Relaxed point defects in Ba5B3CO9N (C2221)

Each is one defect in a periodic cell, named by the atoms that it adds and removes. Nearby atoms may have rearranged, and its site needn't be the most stable one. Unless it was free, the lattice is the bulk crystal's, which may come from another functional.

B in place of one O atom (B13Ba20C4N4O35, charge -3), loosely relaxed in r2SCAN:
76
Lattice="-10.4753 0 0 -5.2376 -7.3718 8.0152 -5.2376 7.3718 8.0152" pbc="T T T"
O -5.269 -0.013 0.013
B -3.879 -0.005 0.057
O -3.242 -0.01 1.289
C -10.379 -1.674 1.956
N -10.538 -0.511 2.061
O -7.292 -0.066 2.746
O -11.766 2.233 3.06
Ba -9.108 1.838 3.529
B -12.534 3.125 3.78
O -3.348 -2.789 3.895
O -6.782 2.983 3.861
Ba -13.011 0.022 4.044
B -6.617 -0.002 3.955
O -5.229 0.002 3.958
O -6.805 -2.934 4.118
O -3.377 2.793 4.105
B -12.509 -3.098 4.268
Ba -9.129 -1.867 4.532
O -11.762 -2.167 4.957
O -7.307 0.068 5.157
Ba -10.444 -5.32 5.99
Ba -5.217 -2.113 6.015
N -10.515 0.738 5.987
Ba -5.267 2.051 5.984
Ba -10.427 5.166 6.041
C -10.385 1.925 6.058
O -13.822 0.032 6.584
O -9.213 -2.212 7.057
O -14.467 5.31 7.079
Ba -6.649 5.451 7.536
Ba -11.958 -1.827 7.618
B -8.42 -3.123 7.726
O -14.22 -3.176 7.816
O -5.386 -0.015 7.845
B -13.716 4.366 7.758
O -12.334 -4.663 7.943
B -14.417 -0.003 7.883
O -7.151 2.746 7.851
Ba -13.147 -7.36 8.015
O -8.918 -4.377 8.018
Ba -7.962 -0.029 8.021
O -14.258 3.134 8.001
O -7.11 -2.793 8.056
O -8.944 4.33 8.056
O -12.417 4.689 8.15
B -13.665 -4.35 8.231
B -8.439 3.063 8.278
Ba -11.966 1.851 8.41
Ba -6.629 -5.493 8.533
O -14.427 -5.238 8.972
O -9.186 2.13 8.963
B -13.668 -0.087 9.346
C -10.297 -1.945 9.941
Ba -10.438 -5.196 9.992
Ba -15.637 -2.039 10.01
Ba -15.641 2.044 9.963
Ba -10.521 5.268 10.045
N -10.492 -0.788 10.183
O -7.147 -0.038 10.829
O -11.64 2.372 11.04
Ba -9.022 1.853 11.497
B -12.485 3.177 11.765
Ba -12.847 0.009 11.985
O -17.204 3.041 11.986
O -13.857 -2.854 12.074
B -17.036 -0.002 12.093
O -13.78 2.784 12.11
O -17.248 -3.029 12.163
O -15.666 -0.056 12.233
B -12.531 -3.182 12.316
Ba -9.073 -1.846 12.532
O -11.709 -2.345 13.042
O -17.819 0.108 13.24
N -10.488 0.624 14
C -10.463 1.805 14.017
O -13.637 0.02 14.909

B in place of one O atom (B13Ba20C4N4O35, charge +2, atomic moments summing to 0.5 μB), loosely relaxed in r2SCAN:
76
Lattice="-10.4753 0 0 -5.2376 -7.3718 8.0152 -5.2376 7.3718 8.0152" pbc="T T T"
O -3.216 -0.046 1.208
C -10.523 -1.782 1.937
N -10.332 -0.62 1.894
O -7.152 -0.016 2.758
O -11.609 2.04 3.003
Ba -9.022 1.761 3.453
B -12.334 2.985 3.704
O -3.371 -2.811 3.996
Ba -12.925 -0.072 3.982
B -6.535 0.025 3.999
O -5.143 -0.013 4.06
O -3.182 2.705 4.066
O -6.772 -2.98 4.203
B -12.538 -3.162 4.332
Ba -9.08 -1.855 4.545
O -11.736 -2.261 5.014
O -7.263 0.162 5.169
Ba -10.336 -5.311 5.952
Ba -5.206 -2.022 6.032
N -10.458 0.57 5.958
C -10.435 1.746 6.005
Ba -5.177 2.077 6.019
Ba -10.478 5.254 6.067
O -13.702 0.138 6.773
O -14.527 5.073 6.864
O -9.214 -2.169 7.114
Ba -6.78 5.438 7.396
Ba -11.843 -1.653 7.496
B -13.755 4.255 7.673
B -8.422 -3.076 7.794
O -14.135 -2.988 7.929
O -7.167 2.784 7.9
Ba -13.219 7.259 7.934
O -10.532 -7.286 8.019
B -9.131 -7.326 8.012
Ba -7.946 0.033 7.993
B -14.37 0.103 7.989
O -5.288 0.082 7.99
O -8.936 -4.319 8.108
O -7.099 -2.751 8.12
O -14.251 3.035 8.069
O -9.042 4.305 8.064
O -12.465 4.649 8.055
B -8.474 3.072 8.309
Ba -6.589 -5.472 8.448
Ba -11.882 2.004 8.502
B -13.664 -4.021 8.653
O -14.276 -5.195 8.883
O -9.204 2.119 9
O -13.695 0.068 9.195
O -12.343 -3.826 9.268
Ba -15.758 -1.915 9.962
Ba -15.796 2.217 9.991
Ba -10.215 -5.414 10.089
Ba -10.491 5.281 10.078
N -10.559 -0.791 10.19
C -11.045 -1.89 10.29
B -12.12 -3.023 10.449
O -7.238 -0.092 10.84
O -11.7 2.343 11.055
Ba -9.09 1.829 11.553
O -11.78 -3.848 11.765
Ba -13.023 0.111 11.845
B -12.506 3.179 11.797
B -12.913 -2.972 11.948
O -17.002 -3.158 12.004
B -17.016 0 12.04
O -15.628 0.037 12.002
O -17.269 2.965 12.042
O -13.824 2.807 12.084
Ba -8.846 -2.003 12.303
O -13.254 -2.356 13.068
O -17.67 -0.007 13.262
N -10.646 -0.03 13.469
C -10.435 0.934 14.103
O -13.693 0.137 14.828

B in place of one N atom (B13Ba20C4N3O36, charge -2), loosely relaxed in r2SCAN:
76
Lattice="-10.4753 0 0 -5.2376 -7.3718 8.0152 -5.2376 7.3718 8.0152" pbc="T T T"
Ba -8.089 -0.064 0.13
O -3.359 0.031 1.24
B -10.477 -0.693 2.006
O -7.117 0.031 2.767
O -11.739 2.304 3.057
Ba -9.083 1.827 3.465
B -12.537 3.172 3.755
O -3.374 -2.811 3.894
Ba -12.866 -0.059 3.88
O -6.763 3.047 3.928
B -6.514 0.016 4.013
O -6.744 -3.05 4.064
O -5.122 -0.02 4.068
O -3.379 2.828 4.057
B -12.55 -3.148 4.292
Ba -9.111 -1.912 4.435
O -11.815 -2.271 5.056
O -7.236 0.042 5.194
Ba -10.528 -5.305 6.034
Ba -5.221 -2.116 5.986
N -10.491 0.58 6.005
C -10.485 1.756 6.005
Ba -5.184 2.065 5.983
Ba -10.496 5.255 6.03
O -13.652 0.075 6.847
O -14.372 5.1 6.967
O -9.213 -2.167 7.105
Ba -11.865 -1.832 7.522
Ba -6.597 5.466 7.593
B -13.637 4.222 7.729
B -8.43 -3.089 7.77
O -7.15 2.738 7.847
O -14.16 -2.968 7.91
B -9.2 -7.356 8.01
O -12.334 -4.545 7.966
B -14.362 0.01 8.035
Ba -7.916 0.001 7.98
O -5.276 -0.013 7.995
O -14.145 2.97 8.006
O -8.969 4.323 7.959
O -8.95 -4.327 8.09
O -7.109 -2.763 8.098
O -12.338 4.559 8.126
B -8.446 3.079 8.233
B -13.652 -4.203 8.266
Ba -11.893 1.852 8.547
Ba -6.63 -5.548 8.556
O -9.209 2.16 8.934
O -14.45 -5.074 8.961
O -13.712 -0.042 9.264
Ba -10.474 -5.243 10.02
Ba -15.713 -2.064 10.019
C -10.476 -1.706 10.017
N -10.476 -0.529 10.02
Ba -15.706 2.335 10.016
C -15.708 5.301 10.012
Ba -10.477 5.324 10.024
O -7.24 -0.044 10.773
O -11.743 2.161 11.099
Ba -9.068 1.853 11.496
B -12.505 3.079 11.802
O -13.842 -2.761 11.938
B -17.065 0.011 12.001
O -15.676 -0.013 12.043
O -17.279 2.973 12.025
O -17.267 -2.965 12.129
Ba -13.035 0.006 12.053
O -13.801 2.737 12.189
B -12.521 -3.089 12.267
Ba -9.088 -1.836 12.519
O -11.74 -2.168 12.936
O -17.775 0.08 13.189
N -10.459 0.58 14.029
C -10.463 1.756 14.03
O -13.715 0.04 14.844
O -15.829 -0.02 15.969

B in place of one N atom (B13Ba20C4N3O36, charge -1, atomic moments summing to 0.6 μB), loosely relaxed in r2SCAN:
76
Lattice="-10.4753 0 0 -5.2376 -7.3718 8.0152 -5.2376 7.3718 8.0152" pbc="T T T"
O -3.324 0.033 1.236
B -10.477 -0.567 2.005
O -7.152 0.035 2.772
O -11.712 2.203 3.059
Ba -9.028 1.892 3.497
B -12.502 3.098 3.747
O -3.377 -2.808 3.914
O -6.726 3.07 3.94
Ba -12.935 -0.061 3.959
B -6.535 0.018 4.014
O -6.764 -3.024 4.07
O -5.144 -0.028 4.065
O -3.345 2.766 4.062
B -12.55 -3.15 4.289
Ba -9.116 -1.895 4.48
O -11.803 -2.28 5.051
O -7.258 0.064 5.195
Ba -10.525 -5.305 6.024
Ba -5.235 -2.127 6.011
N -10.503 0.571 5.986
C -10.479 1.747 6.007
Ba -5.188 2.069 6.001
Ba -10.483 5.246 6.014
O -13.673 0.044 6.833
O -14.386 5.087 6.968
O -9.23 -2.137 7.107
Ba -11.907 -1.889 7.534
Ba -6.599 5.486 7.547
B -13.639 4.219 7.731
B -8.458 -3.064 7.772
O -14.205 -3.039 7.943
O -7.125 2.765 7.889
B -9.178 -7.356 8.009
O -12.368 -4.606 7.961
B -14.372 0.006 8.029
Ba -7.923 0.01 7.985
O -5.287 0.005 8.005
O -8.949 4.348 7.952
O -8.987 -4.301 8.081
O -7.133 -2.758 8.105
O -14.158 2.983 8.059
O -12.336 4.561 8.107
Ba -13.253 7.306 8.062
B -8.43 3.107 8.249
B -13.687 -4.277 8.274
Ba -6.689 -5.484 8.523
Ba -11.885 1.852 8.539
O -9.204 2.194 8.943
O -14.477 -5.173 8.961
O -13.716 -0.043 9.253
Ba -10.476 -5.269 10.015
Ba -15.715 -2.045 10.014
C -10.477 -1.676 10.017
N -10.476 -0.5 10.021
Ba -15.711 2.241 10.019
Ba -10.478 5.317 10.018
C -15.697 5.436 10.011
O -7.236 -0.044 10.783
O -11.747 2.197 11.091
Ba -9.062 1.857 11.501
B -12.522 3.108 11.787
O -13.819 -2.759 11.934
B -17.056 0.005 12.008
O -15.666 0.003 12.032
O -17.267 2.987 11.973
O -17.222 -3.036 12.094
Ba -13.025 0.018 12.051
O -13.826 2.764 12.148
B -12.494 -3.066 12.267
Ba -9.043 -1.889 12.501
O -11.722 -2.139 12.932
O -17.755 0.046 13.204
N -10.448 0.567 14.045
C -10.472 1.744 14.028
O -13.693 0.059 14.842
O -15.806 -0.03 15.974

C in place of one O atom (B12Ba20C5N4O35, charge +2), loosely relaxed in r2SCAN:
76
Lattice="-10.4753 0 0 -5.2376 -7.3718 8.0152 -5.2376 7.3718 8.0152" pbc="T T T"
Ba -7.937 -0.001 0.011
O -3.206 -0.045 1.18
C -10.535 -1.814 2.008
N -10.417 -0.646 2.099
O -7.186 0.035 2.755
O -11.782 2.079 3.009
Ba -9.204 1.706 3.396
B -12.493 3.028 3.715
O -3.345 -2.775 3.965
B -6.567 0.056 4
O -3.355 2.786 4.041
O -6.748 -2.98 4.098
Ba -12.989 -0.059 4.052
O -5.177 0.015 4.052
B -12.51 -3.116 4.31
Ba -9.074 -1.889 4.592
O -11.734 -2.231 5.033
O -7.297 0.19 5.17
Ba -10.54 -5.264 6.048
Ba -5.194 -2.12 6.033
N -10.495 0.617 6.015
C -10.416 1.792 6.028
Ba -5.15 2.076 6.064
Ba -10.53 5.221 6.104
O -13.677 0.061 6.85
O -14.395 5.185 7.075
O -9.26 -2.129 7.157
Ba -6.601 5.427 7.451
Ba -11.906 -1.884 7.573
B -8.463 -3.061 7.787
B -13.634 4.271 7.773
O -7.112 2.768 7.931
O -8.933 4.346 7.938
O -12.37 -4.613 7.962
O -14.207 -3.046 8.004
O -7.128 -2.76 8.049
O -5.287 0.041 8.019
Ba -7.952 0.069 7.962
O -10.506 7.342 7.994
B -9.113 7.321 7.983
O -8.992 -4.292 8.127
B -14.367 0.019 8.054
O -14.175 3.046 8.104
O -12.31 4.577 8.093
B -13.694 -4.298 8.277
B -8.425 3.109 8.27
Ba -6.67 -5.481 8.449
Ba -11.898 1.875 8.534
O -14.494 -5.238 8.905
O -9.212 2.209 8.968
O -13.71 -0.035 9.276
Ba -15.861 -1.993 9.924
Ba -10.377 -5.447 9.957
N -10.513 -0.806 10.049
Ba -15.738 2.178 10.012
Ba -10.442 5.271 10.038
C -11.045 -1.66 10.652
O -12.487 -3.797 10.917
O -7.271 -0.061 10.868
O -11.731 2.244 11.097
C -13.333 -2.876 11.3
Ba -9.041 1.912 11.525
B -11.814 -2.575 11.68
B -12.503 3.161 11.792
O -15.638 -0.009 12.012
O -17.229 3.025 11.983
O -17.112 -3.153 12.077
B -17.024 0.01 12.054
Ba -13.091 0.222 12.102
O -13.815 2.815 12.147
Ba -8.85 -1.89 12.559
O -11.393 -2.765 12.942
O -17.657 0.049 13.289
N -10.556 0.345 13.86
C -10.476 1.512 13.991
O -13.683 -0.036 14.781

C in place of one O atom (B12Ba20C5N4O35, charge +1, atomic moments summing to 0.5 μB), loosely relaxed in r2SCAN:
76
Lattice="-10.4753 0 0 -5.2376 -7.3718 8.0152 -5.2376 7.3718 8.0152" pbc="T T T"
Ba -7.932 0.004 0.007
O -3.234 -0.022 1.212
C -10.587 -1.791 1.954
N -10.409 -0.635 2.088
O -7.197 0.041 2.76
O -11.723 2.062 3.002
Ba -9.137 1.822 3.44
B -12.445 3.003 3.705
O -3.359 -2.778 3.966
Ba -12.976 -0.058 4.02
B -6.568 0.048 3.998
O -5.175 0.018 4.033
O -3.299 2.738 4.033
O -6.773 -2.946 4.097
B -12.526 -3.122 4.319
Ba -9.104 -1.845 4.582
O -5.957 4.385 4.96
O -11.758 -2.247 5.062
O -7.28 0.16 5.18
Ba -10.531 -5.261 6.029
Ba -5.211 -2.1 6.012
N -10.476 0.578 6.003
C -10.434 1.754 6.03
Ba -5.141 2.05 6.028
Ba -10.456 5.22 6.043
O -13.664 0.052 6.839
O -14.365 5.234 7.078
O -9.251 -2.141 7.152
Ba -6.59 5.374 7.336
Ba -11.884 -1.878 7.628
B -8.455 -3.072 7.79
B -13.62 4.298 7.761
O -12.376 -4.622 7.913
O -14.208 -3.054 7.937
O -7.117 2.74 7.939
O -8.93 4.33 7.95
B -14.366 0.035 8.036
Ba -7.945 0.037 7.986
O -5.285 0.026 7.999
B -9.113 7.345 8.001
O -8.996 -4.295 8.141
O -7.12 -2.778 8.052
O -14.181 3.078 8.083
O -12.289 4.579 8.081
B -13.696 -4.299 8.243
B -8.427 3.089 8.278
Ba -6.678 -5.505 8.457
Ba -11.887 1.894 8.52
O -14.492 -5.225 8.891
O -9.214 2.186 8.974
O -13.725 0.031 9.262
Ba -15.767 -2.007 9.949
Ba -10.451 -5.357 9.986
Ba -15.741 2.199 10
Ba -10.448 5.291 10.027
N -10.644 -0.789 10.167
C -11.109 -1.684 10.778
O -7.268 -0.051 10.836
O -12.526 -3.75 10.979
O -11.739 2.286 11.083
Ba -9.06 1.897 11.532
C -13.419 -2.736 11.556
B -11.848 -2.696 11.807
B -12.522 3.195 11.775
B -17.036 0.036 12.031
O -15.651 0.04 12
Ba -13.102 0.208 12.047
O -17.242 3.027 11.967
O -17.08 -3.169 12.061
O -13.838 2.853 12.111
Ba -8.823 -1.928 12.533
O -17.676 0.079 13.259
N -10.596 0.279 13.781
C -10.498 1.432 13.989
O -13.666 -0.022 14.806
O -15.744 -0.008 16.003

C in place of one O atom (B12Ba20C5N4O35, charge -1, atomic moments summing to 0.5 μB), loosely relaxed in r2SCAN:
76
Lattice="-10.4753 0 0 -5.2376 -7.3718 8.0152 -5.2376 7.3718 8.0152" pbc="T T T"
Ba -7.918 0 0.007
B -3.885 -0.004 0.029
O -3.234 -0.031 1.254
C -10.464 -1.722 2.002
N -10.497 -0.546 2.021
O -7.262 -0.042 2.763
O -11.737 2.171 3.083
Ba -9.068 1.866 3.511
B -12.506 3.092 3.765
O -3.347 -2.792 3.896
O -6.755 3.01 3.901
Ba -13.005 -0.006 4.028
B -6.597 -0.004 3.98
O -5.207 -0.011 3.989
O -6.782 -2.97 4.08
O -3.355 2.779 4.086
B -12.507 -3.105 4.255
Ba -9.097 -1.904 4.537
O -11.759 -2.186 4.963
O -7.292 0.053 5.18
Ba -10.456 -5.31 6.009
Ba -5.244 -2.12 6.017
N -10.485 0.551 6.043
C -10.478 1.728 6.046
Ba -5.247 2.051 6
Ba -10.455 5.245 6.009
O -13.755 0.024 6.681
O -9.229 -2.212 7.082
O -14.442 5.263 7.074
Ba -11.969 -1.877 7.547
Ba -6.644 5.474 7.499
B -13.685 4.326 7.75
O -14.238 -3.147 7.847
B -8.442 -3.117 7.767
O -12.35 -4.638 7.941
B -14.392 -0.013 7.947
O -5.342 -0.014 7.936
O -7.132 2.761 7.89
Ba -7.954 -0.019 8.025
O -14.226 3.098 8.037
O -8.955 4.332 7.965
O -10.513 7.362 8.021
O -8.946 -4.363 8.08
O -7.129 -2.786 8.101
O -12.369 4.631 8.108
B -13.68 -4.334 8.244
B -8.438 3.086 8.26
Ba -6.64 -5.503 8.548
Ba -11.933 1.908 8.552
O -14.437 -5.227 8.981
O -9.202 2.172 8.956
C -13.684 -0.08 9.287
Ba -10.468 -5.251 10.005
Ba -15.644 -2.061 9.991
C -10.38 -1.771 9.965
Ba -15.669 2.078 9.982
Ba -10.475 5.284 10.02
N -10.352 -0.6 10.082
O -7.183 -0.043 10.807
O -11.67 2.266 11.106
Ba -9.006 1.865 11.506
B -12.492 3.141 11.785
O -13.836 -2.823 12.029
B -17.017 -0.005 12.038
Ba -12.935 0.011 12.024
O -17.2 3.04 11.951
O -17.213 -3.052 12.112
O -15.631 -0.017 12.088
O -13.797 2.782 12.124
B -12.506 -3.137 12.295
Ba -9.027 -1.88 12.538
O -11.7 -2.246 12.976
O -17.732 0.051 13.229
N -10.457 0.558 14.011
C -10.492 1.734 14.016
O -13.658 0.033 14.867

C in place of one N atom (B12Ba20C5N3O36, charge -1), loosely relaxed in r2SCAN:
76
Lattice="-10.4753 0 0 -5.2376 -7.3718 8.0152 -5.2376 7.3718 8.0152" pbc="T T T"
Ba -8.032 -0.035 0.078
O -3.312 -0.001 1.23
C -10.473 -0.604 2.007
O -7.167 0 2.777
O -11.736 2.257 3.069
Ba -9.075 1.837 3.463
B -12.532 3.141 3.761
O -3.367 -2.799 3.902
Ba -12.924 -0.032 3.931
O -6.762 3.036 3.935
B -6.537 0.007 4.013
O -5.146 -0.012 4.048
O -6.752 -3.042 4.072
O -3.372 2.8 4.076
B -12.537 -3.131 4.277
Ba -9.096 -1.883 4.471
O -11.781 -2.245 5.013
O -7.239 0.039 5.208
Ba -10.507 -5.311 6.019
Ba -5.22 -2.134 6.001
N -10.477 0.563 5.999
C -10.479 1.74 6.008
Ba -5.202 2.058 5.994
Ba -10.487 5.234 6.029
O -13.666 0.064 6.833
O -14.405 5.129 7.008
O -9.205 -2.192 7.082
Ba -11.881 -1.86 7.505
Ba -6.621 5.479 7.557
B -13.65 4.241 7.744
B -8.422 -3.102 7.766
O -12.34 -4.574 7.948
O -14.167 -2.996 7.924
O -7.124 2.76 7.895
O -8.959 4.331 7.948
B -9.179 -7.366 8.009
B -14.364 0.012 8.029
Ba -7.934 0.002 8.001
O -5.279 -0.001 7.999
O -14.172 3 8.043
O -8.95 -4.336 8.086
O -7.103 -2.775 8.099
O -12.346 4.574 8.122
B -8.434 3.092 8.247
B -13.656 -4.233 8.262
Ba -11.898 1.87 8.528
Ba -6.641 -5.532 8.554
O -9.212 2.179 8.936
O -14.453 -5.117 8.952
O -13.716 -0.029 9.259
Ba -10.474 -5.237 10.02
Ba -15.713 -2.062 10.019
C -10.474 -1.711 10.022
N -10.474 -0.534 10.025
Ba -15.717 2.235 10.021
Ba -10.472 5.322 10.014
C -15.709 5.511 10.017
O -7.236 -0.031 10.78
O -11.738 2.177 11.098
Ba -9.059 1.866 11.492
B -12.514 3.09 11.79
O -13.847 -2.775 11.936
B -17.061 0.012 12.008
O -15.671 -0.003 12.038
Ba -13.029 0 12.04
O -17.253 3 11.992
O -17.258 -2.994 12.114
O -13.824 2.759 12.141
B -12.529 -3.102 12.27
Ba -9.076 -1.858 12.532
O -11.748 -2.193 12.957
O -17.762 0.065 13.203
N -10.471 0.563 14.029
C -10.47 1.74 14.023
O -13.715 0.038 14.829
O -15.808 -0.011 15.989
